Relaxed point defects in Y2Se2S (Pnma)

Each is one defect in a periodic cell, named by the atoms that it adds and removes. Nearby atoms may have rearranged, and its site needn't be the most stable one. Unless it was free, the lattice is the bulk crystal's, which may come from another functional.

S in place of one Y atom (S17Se32Y31, charge +2, atomic moments summing to 0.7 μB), loosely relaxed in r2SCAN+rVV10:
80
Lattice="7.5632 -7.9055 0 7.5632 7.9055 0 0 0 15.612" pbc="T T T"
Y 5.603 -4.938 0.718
Y 5.568 -0.998 0.735
Y 13.167 -0.996 0.715
Y 5.569 2.97 0.734
Se 8.5 -4.935 1.102
Se 8.479 -1.014 1.061
Se 8.482 2.983 1.056
Se 8.498 6.903 1.102
Se 3.836 -2.976 1.713
Se 11.403 -2.957 1.709
Se 3.825 0.987 1.703
Se 11.397 0.986 1.664
Y 8.599 0.984 3.095
Y 8.575 -2.954 3.289
Y 1.021 0.984 3.278
Y 8.575 4.925 3.29
S 6.374 -4.922 3.408
S 13.937 -1.005 3.407
S 6.401 -0.919 3.454
S 6.404 2.895 3.452
S 10.157 -4.914 4.413
S 2.596 -1.017 4.412
S 10.096 -0.906 4.402
S 10.09 2.871 4.401
Y 4.812 -2.919 4.527
Y 12.347 0.989 4.479
Y 4.807 4.897 4.524
Y 4.743 0.99 4.572
Se 7.617 -6.918 6.103
Se 7.587 -2.906 6.12
Se 7.588 4.881 6.119
Se 7.494 0.992 6.451
Se 4.72 -4.933 6.675
Se 12.286 -0.999 6.674
Se 4.652 -0.891 6.805
Se 4.657 2.867 6.804
Y 9.324 -4.906 7.079
Y 1.759 -1.027 7.078
Y 9.44 -1.008 7.083
Y 9.44 2.984 7.086
Y 5.665 -2.924 8.447
Y 5.662 4.897 8.448
Y 13.344 0.987 8.497
S 6.418 0.986 8.601
Se 10.342 -2.922 8.934
Se 2.636 0.984 8.947
Se 10.458 0.987 8.91
Se 10.345 4.897 8.935
Se 7.512 -0.879 9.449
Se 7.484 -4.887 9.483
Se 7.511 2.855 9.452
Se 7.484 6.859 9.482
Y 10.358 -4.921 11.111
Y 2.797 -1.019 11.112
S 5.023 0.977 11.082
S 5.008 -2.943 11.179
Y 10.439 -0.965 11.154
S 12.586 0.985 11.215
Y 10.439 2.931 11.153
S 5.004 4.914 11.179
S 8.751 -2.901 12.161
S 1.216 0.983 12.194
S 8.772 0.984 12.202
S 8.751 4.865 12.161
Y 6.577 -4.932 12.339
Y 14.146 -0.997 12.335
Y 6.528 -0.968 12.387
Y 6.524 2.938 12.382
Se 3.752 -0.984 13.902
Se 11.333 -0.998 13.925
Se 3.745 2.957 13.903
Se 11.329 2.968 13.929
Se 6.669 -6.918 14.507
Se 6.655 -2.968 14.509
Se 6.64 0.985 14.531
Se 6.655 4.939 14.505
Y 9.559 -2.969 14.882
Y 1.991 0.982 14.916
Y 9.57 0.981 14.879
Y 9.557 4.946 14.884

S in place of one Y atom (S17Se32Y31, charge -2, atomic moments summing to 0.7 μB), loosely relaxed in r2SCAN+rVV10:
80
Lattice="7.5632 -7.9055 0 7.5632 7.9055 0 0 0 15.612" pbc="T T T"
Y 5.629 -4.948 0.736
Y 5.535 -0.97 0.654
Y 13.213 -1.001 0.732
Y 5.583 2.948 0.693
Se 8.46 -0.932 1.032
Se 8.512 -4.867 1.103
Se 8.483 2.942 1.062
Se 8.515 6.861 1.06
Se 3.835 -2.983 1.601
Se 11.437 -2.964 1.618
Se 3.879 0.993 1.66
Se 11.416 0.971 1.651
Y 8.319 -2.882 3.124
Y 8.57 4.981 3.219
Y 8.594 0.996 3.269
S 6.301 -4.838 3.399
S 13.936 -1.062 3.38
S 6.327 -1.012 3.37
S 6.361 2.904 3.398
S 2.642 -1.252 4.424
S 10.105 -1.023 4.351
Y 12.476 0.988 4.42
S 10.135 2.925 4.368
S 10.073 -4.255 4.52
Y 4.721 -3.001 4.537
Y 4.798 0.881 4.516
S 2.172 1.636 4.517
Y 4.923 4.968 4.512
Se 7.612 0.947 6.103
Se 7.593 4.899 6.124
Se 7.465 -7.015 6.182
Se 7.522 -2.99 6.168
Se 4.71 -0.989 6.738
Se 12.271 -0.975 6.686
Se 4.683 2.903 6.689
Se 12.231 2.919 6.711
Y 1.809 -1.023 7.027
Y 9.35 -1.043 7.024
Y 9.302 -5.008 7.116
Y 9.354 2.923 7.058
Y 5.741 -2.984 8.499
Y 5.752 0.971 8.511
Y 5.746 4.912 8.471
Y 13.279 0.975 8.559
Se 10.412 -3.001 8.863
Se 2.832 0.948 8.899
Se 10.392 0.943 8.893
Se 10.399 4.921 8.878
Se 7.491 -4.961 9.517
Se 7.503 -1.012 9.493
Se 7.501 2.95 9.476
Se 7.482 6.897 9.495
Y 10.306 -4.974 11.096
Y 2.737 -1.005 11.085
Y 10.313 -1.018 11.072
Y 10.319 2.95 11.076
S 4.948 -2.974 11.191
S 4.957 0.984 11.184
S 12.511 0.988 11.219
S 4.953 4.928 11.174
S 8.747 -2.982 12.182
S 1.175 0.967 12.226
S 8.755 0.975 12.169
S 8.742 4.922 12.173
Y 6.532 -4.945 12.342
Y 6.526 -0.995 12.307
Y 14.091 -0.995 12.324
Y 6.528 2.961 12.305
Se 3.706 -0.964 13.885
Se 11.296 -0.996 13.882
Se 3.711 2.936 13.891
Se 11.303 2.967 13.881
Se 6.637 -6.916 14.512
Se 6.63 -2.951 14.472
Se 6.649 0.992 14.451
Se 6.624 4.917 14.459
Y 9.541 -2.983 14.892
Y 9.56 0.998 14.85
Y 9.523 4.949 14.883
Y 1.944 0.995 15.02

Se in place of one Y atom (S16Se33Y31, charge +1), loosely relaxed in r2SCAN+rVV10:
80
Lattice="7.5632 -7.9055 0 7.5632 7.9055 0 0 0 15.612" pbc="T T T"
Y 5.596 -4.947 0.714
Y 5.575 -0.983 0.726
Y 13.158 -0.979 0.715
Y 5.573 2.964 0.721
Se 8.495 -4.938 1.098
Se 8.483 -0.997 1.074
Se 8.479 2.977 1.072
Se 8.495 6.915 1.095
Se 3.837 -2.966 1.683
Se 11.403 -2.959 1.686
Se 3.828 0.99 1.691
Se 11.392 0.99 1.67
Y 8.553 0.992 3.2
Y 8.561 -2.961 3.291
Y 1.017 0.988 3.289
Y 8.561 4.941 3.29
S 6.37 -4.93 3.401
S 13.934 -0.992 3.4
S 6.383 -0.946 3.422
S 6.384 2.929 3.421
S 10.146 -4.923 4.408
S 2.584 -1.001 4.406
S 10.112 -0.941 4.382
S 10.11 2.921 4.381
Y 4.796 -2.929 4.524
Y 12.345 0.991 4.484
Y 4.792 4.913 4.524
Y 4.764 0.992 4.578
Se 7.606 -6.913 6.11
Se 7.597 -2.947 6.118
Se 7.6 4.932 6.117
Se 7.505 0.994 6.313
Se 4.667 -0.961 6.727
Se 12.258 -0.977 6.676
Se 4.669 2.939 6.727
Se 12.257 2.958 6.676
Y 9.381 -0.98 7.048
Y 9.346 -4.947 7.112
Y 1.783 -0.974 7.111
Y 9.38 2.964 7.05
Y 5.653 -2.941 8.452
Y 13.335 0.99 8.501
Y 5.653 4.921 8.45
Se 6.13 0.988 8.753
Se 10.33 -2.897 8.916
Se 2.826 0.992 8.924
Se 10.426 0.992 8.908
Se 10.331 4.881 8.918
Se 7.467 -4.878 9.48
Se 7.493 -0.938 9.472
Se 7.49 2.916 9.478
Se 7.467 6.858 9.482
Y 10.306 -4.933 11.045
Y 2.749 -0.993 11.047
Y 10.416 -0.964 11.134
S 5.103 0.98 11.123
Y 10.418 2.94 11.134
S 4.975 -2.935 11.181
S 12.569 0.988 11.208
S 4.973 4.909 11.18
S 8.75 -2.914 12.171
S 1.201 0.989 12.188
S 8.778 0.991 12.204
S 8.753 4.892 12.17
Y 6.564 -4.931 12.319
Y 14.128 -0.996 12.318
Y 6.566 -1.01 12.394
Y 6.566 2.989 12.391
Se 3.746 -0.972 13.869
Se 11.321 -0.993 13.923
Se 3.744 2.952 13.87
Se 11.325 2.973 13.922
Se 6.661 -6.918 14.499
Se 6.656 -2.974 14.517
Se 6.645 0.985 14.514
Se 6.659 4.953 14.514
Y 9.566 -2.975 14.891
Y 1.99 0.99 14.903
Y 9.566 0.993 14.895
Y 9.566 4.948 14.893

Se in place of one Y atom (S16Se33Y31, charge +3), relaxed in r2SCAN+rVV10:
80
Lattice="7.5632 -7.9055 0 7.5632 7.9055 0 0 0 15.612" pbc="T T T"
Y 5.591 -4.937 0.709
Y 5.559 -0.981 0.72
Y 13.152 -0.983 0.708
Y 5.56 2.967 0.723
Se 8.497 -4.939 1.101
Se 8.476 -1.002 1.072
Se 8.483 2.974 1.064
Se 8.512 6.9 1.095
Se 3.826 -2.965 1.7
Se 11.394 -2.946 1.695
Se 3.81 0.997 1.706
Se 11.383 1 1.664
Y 8.588 0.986 3.137
Y 8.571 -2.953 3.278
Y 1.029 0.992 3.277
Y 8.575 4.924 3.283
S 6.373 -4.919 3.4
S 13.944 -0.99 3.392
S 6.385 -0.939 3.446
S 6.387 2.93 3.44
S 10.175 -4.896 4.428
S 2.613 -1.024 4.425
S 10.111 -0.925 4.394
S 10.107 2.894 4.393
Y 4.803 -2.942 4.5
Y 4.764 0.996 4.54
Y 12.343 0.997 4.469
Y 4.796 4.938 4.493
Se 7.587 -6.916 6.082
Se 7.564 -2.901 6.115
Se 7.566 4.882 6.109
Se 7.532 0.993 6.342
Se 4.704 -4.915 6.679
Se 12.276 -1.006 6.681
Se 4.632 -0.823 6.856
Se 4.643 2.811 6.858
Y 9.295 -4.916 7.069
Y 1.728 -1.017 7.066
Y 9.424 -1 7.074
Y 9.421 2.978 7.079
Y 5.687 -2.92 8.449
Y 5.684 4.898 8.445
Y 13.315 0.992 8.483
Se 6.291 0.989 8.585
Se 10.345 -2.949 8.913
Se 2.57 0.976 8.943
Se 10.439 0.986 8.902
Se 10.348 4.921 8.917
Se 7.483 -4.91 9.484
Se 7.541 -0.944 9.479
Se 7.541 2.927 9.485
Se 7.492 6.899 9.488
S 5.003 0.985 11.037
Y 10.335 -4.909 11.107
Y 2.779 -1.031 11.111
Y 10.414 -0.96 11.135
Y 10.41 2.928 11.137
S 5 -2.962 11.174
S 12.569 0.993 11.21
S 4.998 4.941 11.168
S 8.745 -2.913 12.167
S 1.207 0.981 12.202
S 8.756 0.981 12.197
S 8.742 4.878 12.171
Y 6.564 -4.927 12.349
Y 14.127 -0.978 12.34
Y 6.536 -0.985 12.371
Y 6.529 2.965 12.37
Se 3.754 -0.983 13.888
Se 11.323 -0.996 13.917
Se 3.754 2.955 13.878
Se 11.328 2.966 13.92
Se 6.668 -6.911 14.508
Se 6.659 -2.956 14.519
Se 6.629 0.996 14.512
Se 6.646 4.948 14.516
Y 9.561 -2.971 14.884
Y 1.997 0.99 14.91
Y 9.559 0.985 14.871
Y 9.558 4.938 14.88

Se in place of one Y atom (S16Se33Y31, charge -1), loosely relaxed in r2SCAN+rVV10:
80
Lattice="7.5632 -7.9055 0 7.5632 7.9055 0 0 0 15.612" pbc="T T T"
Y 5.596 -4.94 0.698
Y 5.595 -0.99 0.686
Y 13.141 -0.982 0.699
Y 5.585 2.955 0.7
Se 8.49 -4.94 1.092
Se 8.494 -0.982 1.087
Se 8.483 2.965 1.089
Se 8.479 6.925 1.089
Se 3.845 -2.964 1.659
Se 11.406 -2.965 1.675
Se 3.848 0.978 1.685
Se 11.408 0.993 1.689
Y 8.566 -2.961 3.283
Y 1.016 0.993 3.281
Y 8.599 0.986 3.304
Y 8.555 4.933 3.278
S 6.371 -4.954 3.4
S 6.377 -1.031 3.369
S 13.928 -0.992 3.395
S 6.361 2.969 3.391
S 10.149 -4.927 4.381
S 2.567 -0.996 4.352
S 10.168 -1.012 4.394
S 10.176 2.99 4.373
Y 4.773 -2.962 4.546
Y 4.843 0.924 4.548
Y 12.366 0.983 4.54
Y 4.782 4.945 4.512
Se 7.629 0.983 6.015
Se 7.628 -6.955 6.107
Se 7.601 -2.96 6.103
Se 7.594 4.909 6.107
Se 4.682 -1.014 6.679
Se 12.253 -1.021 6.721
Se 4.651 2.877 6.656
Se 12.271 2.957 6.712
Y 1.832 -1.054 7.044
Y 9.345 2.917 7.042
Y 9.329 -4.939 7.064
Y 9.303 -0.962 7.108
Y 5.79 -2.836 8.525
Y 13.338 0.978 8.502
Y 5.719 4.823 8.538
Se 10.418 -2.988 8.874
Se 2.749 0.942 8.931
Se 10.445 0.992 8.892
Se 10.404 4.894 8.905
Se 5.208 1.774 9.046
Se 7.494 -4.924 9.461
Se 7.579 -0.945 9.548
Se 7.543 2.943 9.53
Se 7.509 6.878 9.478
Y 10.284 -1.012 11.028
Y 2.857 2.969 11.039
Y 2.759 -1.036 11.094
Y 10.396 2.934 11.088
S 4.99 -2.959 11.208
S 12.554 0.992 11.201
S 4.981 4.958 11.228
S 4.952 0.975 11.315
S 8.799 -3.023 12.211
Y 6.66 -1.033 12.248
S 1.219 0.99 12.193
S 8.792 1.003 12.217
S 8.777 4.91 12.213
Y 6.603 -4.947 12.293
Y 14.12 -0.971 12.308
Y 6.608 3.001 12.356
Se 3.735 -0.979 13.902
Se 11.299 -0.984 13.908
Se 3.752 2.971 13.936
Se 11.318 2.968 13.923
Se 6.659 -6.915 14.497
Se 6.664 -2.966 14.49
Se 6.66 0.977 14.481
Se 6.664 4.955 14.511
Y 9.564 -2.964 14.903
Y 1.994 0.992 14.896
Y 9.564 0.992 14.902
Y 9.568 4.943 14.912

Se in place of one Y atom (S16Se33Y31, charge -3), loosely relaxed in r2SCAN+rVV10:
80
Lattice="7.5632 -7.9055 0 7.5632 7.9055 0 0 0 15.612" pbc="T T T"
Y 5.584 2.952 0.646
Y 5.661 -4.944 0.75
Y 5.601 -0.984 0.662
Y 13.216 -0.984 0.754
Se 8.505 -0.96 1.033
Se 8.496 2.92 1.024
Se 8.533 -4.888 1.08
Se 8.535 6.851 1.102
Se 3.887 -2.977 1.595
Se 11.43 -2.958 1.594
Se 3.962 0.985 1.616
Se 11.433 0.99 1.662
Y 8.495 -2.971 3.209
Y 8.671 0.979 3.238
Y 8.412 4.892 3.178
S 6.355 -4.868 3.402
S 13.888 -1.096 3.411
S 6.413 -1.006 3.375
S 6.393 3.007 3.359
S 10.125 2.96 4.349
S 10.156 -4.581 4.429
S 10.138 -0.978 4.356
Y 4.842 -3.002 4.534
S 2.554 -1.558 4.516
Se 2.316 0.764 4.49
Y 5.023 1.023 4.51
Y 12.516 0.982 4.49
Y 4.753 4.964 4.539
Se 7.561 -2.972 6.149
Se 7.646 0.997 6.089
Se 7.515 4.946 6.173
Se 7.32 -6.896 6.345
Se 12.182 -0.997 6.723
Se 4.71 -0.949 6.713
Se 4.697 2.926 6.722
Se 12.182 2.984 6.716
Y 9.313 -5.026 6.989
Y 1.715 -0.897 7.019
Y 9.334 3.017 7.042
Y 9.338 -1.016 7.055
Y 5.727 -2.955 8.483
Y 5.735 0.988 8.509
Y 5.725 4.935 8.49
Y 13.243 0.997 8.567
Se 10.379 -3.012 8.868
Se 2.817 -2.908 8.87
Se 2.821 0.992 8.904
Se 10.363 0.999 8.891
Se 7.461 -4.931 9.537
Se 7.495 -0.99 9.485
Se 7.493 2.967 9.492
Se 7.46 6.916 9.538
Y 10.288 -4.951 11.07
Y 2.722 -0.975 11.075
Y 10.314 -0.999 11.06
Y 10.312 2.979 11.061
S 4.937 -2.961 11.181
S 4.957 0.983 11.184
S 12.483 0.984 11.241
S 4.935 4.937 11.187
S 8.75 -2.957 12.18
S 1.174 0.994 12.237
S 8.765 0.988 12.16
S 8.747 4.934 12.184
Y 6.52 -4.945 12.323
Y 6.529 -0.998 12.296
Y 14.085 -0.988 12.328
Y 6.526 2.968 12.297
Se 3.719 -0.964 13.877
Se 11.311 -1 13.878
Se 3.72 2.936 13.874
Se 11.309 2.97 13.877
Se 6.672 0.98 14.432
Se 6.65 -6.924 14.521
Se 6.64 -2.964 14.459
Se 6.642 4.937 14.465
Y 9.579 0.982 14.834
Y 9.543 -2.986 14.884
Y 9.551 4.955 14.891
Y 1.967 0.985 15.023

Se in place of one Y atom (S16Se33Y31, charge +2, atomic moments summing to 0.7 μB), loosely relaxed in r2SCAN+rVV10:
80
Lattice="7.5632 -7.9055 0 7.5632 7.9055 0 0 0 15.612" pbc="T T T"
Y 5.595 -4.935 0.713
Y 5.567 -0.993 0.726
Y 13.16 -0.99 0.711
Y 5.569 2.975 0.725
Se 8.497 -4.936 1.1
Se 8.476 -1.001 1.063
Se 8.476 2.978 1.061
Se 8.497 6.911 1.099
Se 3.83 -2.97 1.702
Se 11.396 -2.953 1.699
Se 3.824 0.992 1.699
Se 11.394 0.99 1.665
Y 8.591 0.989 3.128
Y 8.569 -2.951 3.279
Y 1.029 0.987 3.28
Y 8.57 4.929 3.28
S 6.374 -4.927 3.401
S 13.937 -0.991 3.4
S 6.39 -0.93 3.44
S 6.39 2.917 3.438
S 10.165 -4.901 4.422
S 2.604 -1.024 4.421
S 10.107 -0.924 4.392
S 10.103 2.897 4.391
Y 4.813 -2.931 4.511
Y 12.342 0.993 4.478
Y 4.805 4.919 4.509
Y 4.755 0.994 4.556
Se 7.601 -6.914 6.094
Se 7.575 -2.905 6.112
Se 7.576 4.888 6.111
Se 7.532 0.995 6.345
Se 4.711 -4.925 6.675
Se 12.277 -0.999 6.675
Se 4.647 -0.864 6.816
Se 4.651 2.846 6.816
Y 9.306 -4.907 7.08
Y 1.741 -1.017 7.078
Y 9.425 -1.001 7.073
Y 9.424 2.983 7.076
Y 5.673 -2.928 8.457
Y 13.323 0.991 8.495
Y 5.67 4.907 8.457
Se 6.276 0.988 8.582
Se 10.349 -2.931 8.918
Se 2.606 0.988 8.944
Se 10.44 0.99 8.9
Se 10.352 4.912 8.92
Se 7.476 -4.896 9.483
Se 7.531 -0.944 9.471
Se 7.529 2.925 9.474
Se 7.477 6.876 9.482
Y 10.334 -4.91 11.103
Y 2.773 -1.023 11.104
Y 10.413 -0.96 11.136
S 5.013 0.981 11.057
Y 10.413 2.932 11.136
S 4.988 -2.95 11.181
S 12.567 0.989 11.209
S 4.986 4.929 11.18
S 8.745 -2.909 12.168
S 1.205 0.987 12.191
S 8.759 0.987 12.198
S 8.746 4.879 12.168
Y 6.56 -4.931 12.337
Y 14.128 -0.988 12.334
Y 6.531 -0.981 12.375
Y 6.528 2.961 12.371
Se 3.747 -0.979 13.891
Se 11.32 -0.994 13.918
Se 3.743 2.959 13.89
Se 11.321 2.973 13.92
Se 6.661 -6.914 14.505
Se 6.652 -2.964 14.509
Se 6.631 0.989 14.514
Se 6.652 4.946 14.505
Y 9.556 -2.968 14.884
Y 1.987 0.988 14.908
Y 9.561 0.989 14.877
Y 9.555 4.947 14.887

Se in place of one Y atom (S16Se33Y31, charge -2, atomic moments summing to 0.7 μB), loosely relaxed in r2SCAN+rVV10:
80
Lattice="7.5632 -7.9055 0 7.5632 7.9055 0 0 0 15.612" pbc="T T T"
Y 5.651 -4.935 0.74
Y 5.584 -0.992 0.677
Y 13.205 -0.994 0.74
Y 5.565 2.954 0.658
Se 8.489 -0.96 1.046
Se 8.482 2.914 1.029
Se 8.52 -4.886 1.081
Se 8.518 6.844 1.095
Se 3.864 -2.976 1.614
Se 11.417 -2.958 1.603
Se 3.925 0.98 1.671
Se 11.423 0.99 1.654
Y 8.481 -2.959 3.205
Y 8.649 0.98 3.245
Y 8.39 4.876 3.157
S 6.341 -4.853 3.397
S 13.88 -1.097 3.401
S 6.386 -0.991 3.388
S 6.372 2.99 3.372
S 10.134 -4.58 4.434
S 10.137 -0.97 4.364
Se 2.178 0.771 4.377
Y 12.484 0.982 4.436
S 10.125 2.968 4.356
Y 4.816 -2.999 4.515
Y 12.308 -2.936 4.521
S 2.495 -1.515 4.485
Y 4.979 1.031 4.544
Se 7.573 -2.945 6.149
Se 7.625 0.997 6.094
Se 7.469 -6.902 6.202
Se 7.544 4.928 6.172
Se 4.682 -0.951 6.699
Se 12.237 -0.967 6.707
Se 4.696 2.935 6.722
Se 12.248 2.941 6.7
Y 9.348 -4.953 7.047
Y 9.356 2.985 7.044
Y 1.753 -0.964 7.1
Y 9.358 -0.987 7.056
Y 5.747 -2.954 8.476
Y 5.746 0.982 8.52
Y 5.746 4.939 8.488
Y 13.276 0.986 8.566
Se 2.844 -2.95 8.877
Se 10.403 -2.978 8.876
Se 2.831 0.997 8.905
Se 10.393 0.998 8.897
Se 7.48 -4.938 9.508
Se 7.504 -0.991 9.483
Se 7.499 2.963 9.492
Se 7.485 6.917 9.519
Y 10.304 -4.95 11.088
Y 2.746 -0.976 11.095
Y 10.323 -0.995 11.073
Y 10.317 2.97 11.076
S 4.953 -2.965 11.182
S 4.96 0.984 11.189
S 12.514 0.985 11.222
S 4.95 4.935 11.189
S 8.752 -2.963 12.177
S 1.178 0.99 12.233
S 8.755 0.984 12.169
S 8.752 4.94 12.18
Y 6.534 -4.941 12.331
Y 6.531 -0.997 12.306
Y 14.095 -0.994 12.338
Y 6.53 2.965 12.308
Se 3.716 -0.961 13.894
Se 11.308 -1.003 13.878
Se 3.713 2.929 13.894
Se 11.304 2.967 13.881
Se 6.638 -6.923 14.517
Se 6.636 -2.955 14.464
Se 6.653 0.978 14.452
Se 6.639 4.923 14.468
Y 9.569 0.976 14.839
Y 9.536 -2.984 14.889
Y 9.544 4.957 14.888
Y 1.943 0.979 15.024

Y in place of one S atom (S15Se32Y33, charge +1), loosely relaxed in r2SCAN+rVV10:
80
Lattice="7.5632 -7.9055 0 7.5632 7.9055 0 0 0 15.612" pbc="T T T"
Y 5.614 -4.939 0.714
Y 13.177 -0.988 0.714
Y 5.59 -0.958 0.752
Y 5.592 2.933 0.753
Se 8.485 -4.94 1.099
Se 8.497 -0.97 1.124
Se 8.498 2.944 1.127
Se 8.487 6.913 1.102
Se 11.425 0.988 1.646
Se 3.842 -2.974 1.678
Se 11.405 -2.955 1.676
Se 3.787 0.988 1.682
Y 8.524 -2.952 3.283
Y 0.963 0.987 3.28
Y 8.514 0.985 3.311
Y 8.522 4.924 3.284
S 6.345 -4.946 3.407
S 6.341 -0.971 3.427
S 13.907 -0.991 3.406
S 6.34 2.943 3.426
S 10.106 -4.921 4.377
S 2.542 -1.008 4.379
S 10.104 -0.977 4.385
Y 12.277 0.988 4.441
S 10.107 2.957 4.385
Y 4.732 -2.953 4.464
Y 4.707 0.988 4.479
Y 4.735 4.928 4.467
Se 7.59 -6.917 6.114
Se 7.581 -2.937 6.101
Se 7.582 4.913 6.104
Se 7.613 0.989 6.156
Se 12.21 -1.037 6.646
Se 12.211 3.009 6.649
Se 4.641 -0.91 6.683
Se 4.642 2.885 6.684
Y 9.337 -4.916 7.055
Y 1.772 -1.016 7.056
Y 9.344 -0.993 7.109
Y 9.345 2.965 7.111
Y 13.143 0.985 8.3
Y 5.631 -2.857 8.429
Y 5.633 4.835 8.431
Y 5.811 0.989 8.54
Se 10.384 -3.001 8.948
Se 2.82 -2.928 8.948
Se 2.813 0.988 9.013
Se 10.423 0.987 8.989
Se 7.382 -4.76 9.302
Se 7.381 6.733 9.313
Se 7.506 -1.007 9.475
Se 7.508 2.98 9.478
Y 8.103 -6.912 10.541
Y 10.389 -1.038 11.133
Y 10.388 3.013 11.136
S 5.018 -2.935 11.229
S 5.049 0.984 11.248
S 12.916 0.985 11.178
S 5.017 4.907 11.228
Y 3.065 -1.092 11.3
Y 3.065 3.065 11.302
S 8.77 -2.974 12.212
S 8.846 0.989 12.203
S 8.769 4.95 12.213
Y 6.722 -0.942 12.315
Y 6.715 2.916 12.316
Y 6.512 -4.722 12.521
Y 6.509 6.696 12.515
Se 11.342 -0.987 13.914
Se 11.341 2.963 13.916
Se 3.753 -0.977 14.013
Se 3.758 2.95 14.012
Se 6.738 -6.92 14.428
Se 6.683 0.988 14.519
Se 6.666 -2.877 14.584
Se 6.665 4.851 14.583
Y 9.562 -2.956 14.928
Y 1.981 0.987 14.888
Y 9.566 0.987 14.922
Y 9.562 4.927 14.928

Y in place of one S atom (S15Se32Y33, charge +5), loosely relaxed in r2SCAN+rVV10:
80
Lattice="7.5632 -7.9055 0 7.5632 7.9055 0 0 0 15.612" pbc="T T T"
Y 13.059 -1.117 0.849
Y 5.687 -0.969 0.798
Y 5.689 2.939 0.798
Y 5.494 -4.818 0.851
Se 8.375 -5.054 1.01
Se 8.376 7.028 1.01
Se 8.556 -0.989 1.146
Se 8.557 2.958 1.146
Se 11.364 -3.07 1.739
Se 3.801 -2.865 1.74
Se 11.472 0.984 1.654
Se 3.943 0.985 1.846
Y 8.47 -6.921 3.34
Y 8.523 -2.961 3.33
Y 8.522 4.928 3.332
Y 8.514 0.983 3.353
S 6.325 -4.917 3.46
S 6.384 -0.994 3.463
S 13.888 -1.018 3.459
S 6.384 2.967 3.463
S 10.079 -4.95 4.397
S 2.515 -0.988 4.398
S 10.102 -0.98 4.407
S 10.1 2.948 4.407
Y 4.73 -2.927 4.528
Y 12.264 0.986 4.486
Y 4.73 4.9 4.526
Y 4.787 0.988 4.579
Se 7.527 -2.936 6.126
Se 7.529 4.908 6.128
Se 7.531 -6.92 6.194
Se 7.556 0.985 6.176
Se 12.166 -1.061 6.692
Se 4.583 -0.878 6.737
Se 4.584 2.851 6.737
Se 12.163 3.031 6.694
Y 9.28 -4.898 7.057
Y 1.716 -1.037 7.056
Y 9.287 -1.002 7.113
Y 9.286 2.972 7.114
Y 13.004 0.986 8.297
Y 5.575 -2.812 8.426
Y 5.579 4.784 8.426
Y 5.835 0.985 8.592
Se 10.339 -3.01 8.982
Se 10.315 0.986 8.974
Se 10.336 4.982 8.983
Se 2.811 0.986 9.099
Se 7.318 -4.667 9.369
Se 7.319 6.642 9.376
Se 7.49 -1.019 9.548
Se 7.491 2.988 9.548
Y 7.986 -6.918 10.283
Y 10.332 -0.999 11.091
Y 10.338 2.964 11.093
S 5.005 -2.886 11.21
S 12.76 0.989 11.196
S 5.004 4.852 11.211
Y 3.009 -1.136 11.33
S 5.012 0.986 11.3
Y 3.012 3.099 11.333
S 8.801 -2.958 12.281
S 8.847 0.983 12.263
S 8.803 4.923 12.283
Y 6.664 -0.924 12.401
Y 6.666 2.894 12.401
Y 6.401 -4.684 12.475
Y 6.401 6.654 12.469
Se 8.456 -6.923 12.871
Se 3.857 -1.025 14.014
Se 11.469 -0.936 13.956
Se 11.466 2.908 13.959
Se 3.858 2.998 14.015
Se 6.691 -2.93 14.605
Se 6.725 0.984 14.574
Se 6.692 4.9 14.604
Y 9.588 -2.977 14.982
Y 9.614 0.984 14.972
Y 9.587 4.949 14.982
Y 2.394 0.986 15.258

Y in place of one Se atom (S16Se31Y33, charge +3), relaxed in r2SCAN+rVV10:
80
Lattice="7.5632 -7.9055 0 7.5632 7.9055 0 0 0 15.612" pbc="T T T"
Y 5.571 -4.947 0.675
Y 5.609 -1.016 0.705
Y 13.129 -0.981 0.668
Y 5.608 2.999 0.703
Se 8.485 -4.848 1.005
Se 8.488 6.854 1.02
Se 8.48 -0.996 1.122
Se 8.482 2.991 1.131
Se 11.313 0.993 1.548
Se 3.868 0.992 1.645
Se 3.885 -2.986 1.786
Se 11.429 -2.943 1.76
Y 1.298 1.02 2.831
Y 8.6 -3.005 3.274
Y 8.417 0.993 3.272
Y 8.593 5.005 3.288
S 6.348 -0.999 3.428
S 6.347 2.974 3.428
S 6.446 -5.212 3.508
S 13.955 -0.807 3.468
Y 11.83 0.987 4.234
S 10.067 -1.05 4.442
S 10.049 -5.061 4.463
Y 4.905 -3.053 4.533
S 2.42 -0.794 4.49
Y 4.746 0.988 4.543
S 10.084 3.049 4.453
Y 4.851 4.984 4.521
Y 6.905 -7.07 5.626
Se 7.654 -3.089 6.119
Se 7.623 1.002 6.128
Se 7.641 5.108 6.125
Se 4.769 -1.046 6.671
Se 12.385 -0.807 6.698
Se 12.451 2.728 6.682
Se 4.764 3.007 6.687
Y 9.322 -0.989 7.141
Y 9.335 2.977 7.144
Y 9.514 -4.934 7.204
Y 1.972 -0.996 7.227
Y 5.811 -3 8.51
Y 5.796 0.986 8.517
Y 5.8 4.967 8.524
Se 2.927 -3.029 8.902
Se 10.476 -2.909 8.9
Se 2.927 0.994 8.948
Y 13.224 0.99 8.895
Se 10.374 0.994 8.967
Se 7.545 -4.98 9.488
Se 7.512 -1.009 9.487
Se 7.514 2.983 9.486
Se 7.54 6.954 9.485
Y 10.394 -4.929 11.128
Y 2.835 -0.997 11.13
Y 10.326 -0.988 11.139
Y 10.333 2.968 11.147
S 5.007 -2.982 11.208
S 5.008 0.989 11.223
S 5.004 4.962 11.21
S 12.488 0.992 11.393
S 8.763 -2.969 12.189
S 1.22 0.99 12.18
S 8.736 0.992 12.21
S 8.766 4.955 12.192
Y 6.56 -0.98 12.336
Y 6.561 2.963 12.333
Y 6.591 -4.914 12.358
Y 14.153 -1.005 12.357
Se 3.755 -1.013 13.928
Se 11.308 -0.966 13.938
Se 3.753 2.998 13.924
Se 11.306 2.957 13.947
Se 6.682 -6.914 14.525
Se 6.646 -2.957 14.502
Se 6.624 0.993 14.531
Se 6.65 4.939 14.502
Y 2.023 0.993 14.802
Y 9.556 -2.918 14.853
Y 9.492 0.995 14.886
Y 9.557 4.91 14.865
